Relaxed structures: Fm-3m Cu(111) on P-3m1 CaCd2P2(0001)

3 cells of Cu(111) on 1 of CaCd2P2(0001), with [11-2] along [11-20]; the film is strained by −2.2% and −2.2% in the plane and +1.5% along its normal. The learned potential PET-MAD placed the film on the substrate, for up to three pairs of terminations. DFT then relaxed up to 6 Å on each side of the interface, with the rest of the substrate held and the rest of the film rigid, and the same atoms of each slab alone.

The interface (4 Ca, 8 Cd, 18 Cu and 8 P atoms), relaxed in r2SCAN+rVV10:
38
Lattice="4.2774 0 0 -2.1387 3.7043 0 0 0 51.84" pbc="T T F"
Cd 2.136 1.237 6.751
P -0.004 2.471 7.29
Ca 0 0.002 9.073
P 2.139 1.235 10.732
Cd 0 2.469 11.568
Cd 2.139 1.235 13.5
P 0 2.469 14.359
Ca 0 0 16.04
P 2.139 1.235 17.72
Cd 0 2.469 18.579
Cd 2.139 1.235 20.511
P 0 2.469 21.37
Ca 0 0 23.05
P 2.139 1.235 24.731
Cd 0 2.469 25.59
Cd 2.139 1.235 27.521
P 0 2.466 28.367
Ca 2.124 3.703 30.038
P 2.109 1.233 31.746
Cd -0.035 2.471 32.487
Cu 2.202 1.12 34.254
Cu 2.21 3.576 34.781
Cu 0.073 2.338 34.976
Cu 3.622 1.114 36.872
Cu 1.537 2.363 36.869
Cu -0.635 3.646 36.853
Cu 0.799 1.161 38.941
Cu -1.332 2.393 38.935
Cu 0.801 3.622 38.943
Cu 2.233 1.169 41.022
Cu 0.094 2.404 41.022
Cu -2.044 3.638 41.022
Cu -0.622 1.162 43.079
Cu 1.517 2.397 43.079
Cu -0.622 3.631 43.079
Cu 0.805 1.162 45.139
Cu -1.334 2.397 45.139
Cu 0.805 3.632 45.139

The slab of P-3m1 CaCd2P2(0001) alone (4 Ca, 8 Cd and 8 P atoms), relaxed in r2SCAN+rVV10:
20
Lattice="4.2774 0 0 -2.1387 3.7043 0 0 0 40.32" pbc="T T F"
Cd 2.136 1.237 7.365
P -0.004 2.471 7.904
Ca 0 0.002 9.688
P 2.139 1.235 11.346
Cd 0 2.469 12.183
Cd 2.139 1.235 14.114
P 0 2.469 14.973
Ca 0 0 16.654
P 2.139 1.235 18.334
Cd 0 2.469 19.193
Cd 2.139 1.235 21.125
P 0 2.469 21.984
Ca 0 0 23.664
P 2.139 1.235 25.345
Cd 0 2.469 26.204
Cd 2.139 1.235 28.136
P 0.004 2.467 28.98
Ca 2.138 3.703 30.656
P 2.133 1.234 32.426
Cd -0.002 2.467 32.989

The strained slab of Fm-3m Cu(111) alone (18 Cu atoms), relaxed in r2SCAN+rVV10:
18
Lattice="4.2774 0 0 -2.1387 3.7043 0 0 0 24" pbc="T T F"
Cu 2.175 1.099 6.798
Cu 0.036 2.334 6.798
Cu 2.175 3.568 6.798
Cu 3.61 1.115 8.87
Cu 1.471 2.349 8.87
Cu -0.668 3.584 8.87
Cu 0.765 1.125 10.946
Cu 2.903 2.36 10.946
Cu 0.765 3.594 10.946
Cu 2.201 1.141 13.028
Cu 0.062 2.376 13.028
Cu -2.077 3.611 13.028
Cu -0.654 1.134 15.085
Cu 1.485 2.369 15.085
Cu -0.654 3.604 15.085
Cu 0.772 1.135 17.145
Cu -1.366 2.369 17.145
Cu 0.772 3.604 17.145
